Relaxed structures: Fm-3m K2SiF6(111) on Pnna BiNbO4(010)

2 cells of K2SiF6(111) on 2 of BiNbO4(010), with [10-1] along [100]; the film is strained by +2.9% and +1.6% in the plane and −1.4% along its normal. The learned potential PET-MAD placed the film on the substrate, for up to three pairs of terminations. DFT then relaxed up to 6 Å on each side of the interface, with the rest of the substrate held and the rest of the film rigid, and the same atoms of each slab alone.

The interface (16 Bi, 48 F, 16 K, 16 Nb, 64 O and 8 Si atoms), relaxed in r2SCAN+rVV10:
168
Lattice="0 5.6805 0 -9.9596 0 0 0 0 53.76" pbc="T T F"
Bi -6.38 4.158 6.785
Bi -1.4 4.158 6.785
O -5.592 2.336 7.36
O -0.612 2.336 7.36
O -9.667 5.044 7.504
O -4.688 5.044 7.504
O -7.495 0.698 8.563
O -2.515 0.698 8.563
O -7.373 3.715 8.58
O -2.394 3.715 8.58
Nb -6.252 1.892 9.129
Nb -1.273 1.892 9.129
Nb -8.845 4.854 9.244
Nb -3.865 4.854 9.244
O -4.995 0.695 9.912
O -0.015 0.695 9.912
O -9.892 3.488 9.884
O -4.912 3.488 9.884
O -7.07 2.359 10.899
O -2.091 2.359 10.899
O -7.924 5.189 11
O -2.944 5.189 11
Bi -8.591 1.42 12.094
Bi -3.611 1.42 12.094
Bi -6.349 4.26 12.094
Bi -1.369 4.26 12.094
O -7.052 0.469 13.248
O -2.073 0.469 13.248
O -7.887 3.31 13.248
O -2.907 3.31 13.248
O -9.935 2.041 14.342
O -4.955 2.041 14.342
O -5.005 4.881 14.342
O -0.025 4.881 14.342
Nb -6.225 0.859 15.012
Nb -1.245 0.859 15.012
Nb -8.715 3.699 15.012
Nb -3.735 3.699 15.012
O -7.495 2.041 15.681
O -2.515 2.041 15.681
O -7.445 4.881 15.681
O -2.465 4.881 15.681
O -5.397 0.469 16.776
O -0.417 0.469 16.776
O -9.542 3.31 16.776
O -4.563 3.31 16.776
Bi -8.839 1.42 17.93
Bi -3.859 1.42 17.93
Bi -6.101 4.26 17.93
Bi -1.121 4.26 17.93
O -5.397 2.371 19.084
O -0.417 2.371 19.084
O -9.542 5.211 19.084
O -4.563 5.211 19.084
O -7.495 0.799 20.178
O -2.515 0.799 20.178
O -7.445 3.639 20.178
O -2.465 3.639 20.178
Nb -6.225 1.981 20.848
Nb -1.245 1.981 20.848
Nb -8.715 4.821 20.848
Nb -3.735 4.821 20.848
O -9.935 0.799 21.518
O -4.955 0.799 21.518
O -5.005 3.639 21.518
O -0.025 3.639 21.518
O -7.052 2.371 22.612
O -2.073 2.371 22.612
O -7.887 5.211 22.612
O -2.907 5.211 22.612
Bi -8.591 1.42 23.766
Bi -3.611 1.42 23.766
Bi -6.349 4.26 23.766
Bi -1.369 4.26 23.766
O -6.997 0.487 24.864
O -2.041 0.486 24.894
O -7.911 3.352 24.947
O -2.9 3.347 24.98
O -9.827 1.902 26.05
O -4.811 1.884 26.013
O -5.192 4.649 26.051
O -0.236 4.672 26.106
Nb -6.067 0.698 26.611
Nb -1.114 0.7 26.668
Nb -8.716 3.644 26.784
Nb -3.725 3.653 26.789
O -7.34 2.052 27.213
O -2.432 2.037 27.284
O -7.717 5.127 27.375
O -2.758 5.116 27.43
O -5.384 0.397 28.418
O -0.413 0.511 28.466
O -9.247 3.092 28.493
O -4.412 3.083 28.483
Bi -8.407 1.137 28.898
Bi -3.524 1.179 28.961
K -5.861 4.063 30.543
F -6.186 1.104 31.387
F -8.311 2.241 31.445
F -3.315 2.628 31.416
F -1.23 3.85 31.444
F -3.322 5.061 31.395
K -0.921 0.987 31.466
F -8.241 5.514 31.461
Si -7.532 1.064 32.417
Si -2.627 3.857 32.38
F -4.007 3.864 33.343
F -8.925 1.03 33.405
F -6.878 2.28 33.37
F -1.939 2.661 33.381
F -1.944 5.071 33.365
F -6.811 5.567 33.372
K -4.304 1.04 33.512
K -9.204 3.883 33.499
K -7.573 1.046 35.832
K -2.593 3.887 35.832
F -2.875 1.056 35.943
F -4.942 2.241 35.944
F -9.941 2.685 35.942
F -7.855 3.897 35.943
F -9.922 5.081 35.944
F -4.961 5.525 35.942
Si -4.26 1.044 36.925
Si -9.24 3.885 36.925
F -5.645 1.034 37.907
F -3.556 2.243 37.906
F -8.555 2.689 37.905
F -0.665 3.875 37.907
F -8.536 5.083 37.906
F -3.575 5.529 37.905
K -0.947 1.044 38.018
K -5.927 3.884 38.018
K -4.253 1.046 40.333
K -9.233 3.887 40.333
F -9.515 1.056 40.444
F -1.622 2.241 40.445
F -6.621 2.685 40.443
F -4.535 3.897 40.444
F -6.602 5.081 40.445
F -1.641 5.525 40.443
Si -0.94 1.044 41.425
Si -5.92 3.885 41.425
F -2.325 1.034 42.407
F -0.236 2.243 42.407
F -5.235 2.689 42.406
F -7.305 3.875 42.407
F -5.216 5.083 42.407
F -0.255 5.529 42.406
K -7.587 1.044 42.519
K -2.607 3.884 42.519
K -0.941 1.044 44.845
K -5.92 3.884 44.845
F -6.205 1.049 45.007
F -8.284 2.241 45.006
F -3.299 2.689 45
F -1.226 3.889 45.007
F -3.304 5.081 45.006
F -8.279 5.529 45
Si -7.59 1.044 45.998
Si -2.61 3.884 45.998
F -8.99 1.04 46.946
F -1.911 2.676 46.948
F -4.01 3.881 46.946
F -6.891 5.516 46.948
K -4.279 1.044 46.984
F -6.896 2.25 46.953
K -9.259 3.884 46.984
F -1.916 5.09 46.953

The strained slab of Fm-3m K2SiF6(111) alone (48 F, 16 K and 8 Si atoms), relaxed in r2SCAN+rVV10:
72
Lattice="0 5.6805 0 -9.9596 0 0 0 0 28.8" pbc="T T F"
F -6.154 1.058 6.642
K -0.907 1.057 6.612
F -8.252 2.266 6.638
F -3.273 2.688 6.637
K -5.887 3.898 6.612
F -1.174 3.898 6.641
F -3.272 5.107 6.638
F -8.252 5.528 6.638
Si -7.555 1.057 7.588
Si -2.575 3.897 7.587
F -8.943 1.056 8.583
F -6.864 2.255 8.587
F -1.885 2.699 8.586
F -3.962 3.896 8.583
F -1.884 5.095 8.587
F -6.864 5.54 8.587
K -4.242 1.055 8.726
K -9.223 3.896 8.726
K -7.552 1.059 11.055
K -2.573 3.899 11.055
F -2.854 1.069 11.166
F -4.922 2.253 11.167
F -9.921 2.697 11.165
F -7.834 3.909 11.166
F -9.902 5.094 11.167
F -4.941 5.538 11.165
Si -4.239 1.057 12.148
Si -9.219 3.897 12.148
F -5.625 1.047 13.13
F -3.535 2.256 13.129
F -8.534 2.701 13.128
F -0.645 3.887 13.13
F -8.515 5.096 13.129
F -3.555 5.542 13.128
K -0.926 1.056 13.241
K -5.906 3.897 13.241
K -4.232 1.059 15.556
K -9.212 3.899 15.556
F -9.494 1.069 15.667
F -1.602 2.253 15.668
F -6.601 2.697 15.666
F -4.514 3.909 15.667
F -6.582 5.094 15.668
F -1.621 5.538 15.666
Si -0.919 1.057 16.648
Si -5.899 3.897 16.648
F -2.305 1.047 17.631
F -0.215 2.256 17.63
F -5.215 2.701 17.629
F -7.285 3.887 17.631
F -5.195 5.096 17.63
F -0.235 5.542 17.629
K -7.566 1.056 17.742
K -2.586 3.897 17.742
K -0.92 1.056 20.068
K -5.9 3.897 20.068
F -6.185 1.061 20.23
F -8.264 2.253 20.229
F -3.279 2.701 20.223
F -1.205 3.902 20.23
F -3.284 5.094 20.229
F -8.259 5.542 20.223
Si -7.57 1.057 21.221
Si -2.59 3.897 21.221
F -8.969 1.053 22.169
K -4.259 1.056 22.207
F -6.875 2.263 22.176
F -1.891 2.689 22.171
K -9.238 3.896 22.207
F -3.989 3.893 22.169
F -1.895 5.103 22.176
F -6.871 5.529 22.171
